Relaxed structures: BaAl4O7

In BaAl4O7, every O atom was replaced by S or Se. Each began in the structure of BaAl4O7, and the atoms and the lattice relaxed within its symmetry.

BaAl4S7 (C2/c), relaxed in PBEsol (VASP):
{"group": "C2/c", "cell": {"a": 16.56, "b": 10.934, "c": 6.819, "beta": 106.18}, "sites": [["Al", "8f", 0.1214, 0.439, 0.7812], ["Al", "8f", 0.1772, 0.0895, 0.7762], ["Ba", "4e", 0, 0.1775, 0.25], ["S", "4e", 0, 0.4659, 0.25], ["S", "8f", 0.1188, 0.0476, 0.0283], ["S", "8f", 0.1365, 0.2678, 0.6225], ["S", "8f", 0.1795, 0.4088, 0.1268]]}

BaAl4Se7 (C2/c), relaxed in PBEsol (VASP):
{"group": "C2/c", "cell": {"a": 17.466, "b": 11.425, "c": 7.128, "beta": 106.52}, "sites": [["Al", "8f", 0.1214, 0.4399, 0.7795], ["Al", "8f", 0.1778, 0.0906, 0.7722], ["Ba", "4e", 0, 0.1736, 0.25], ["Se", "4e", 0, 0.4609, 0.25], ["Se", "8f", 0.1169, 0.0504, 0.0242], ["Se", "8f", 0.139, 0.2706, 0.6085], ["Se", "8f", 0.1779, 0.4005, 0.1294]]}
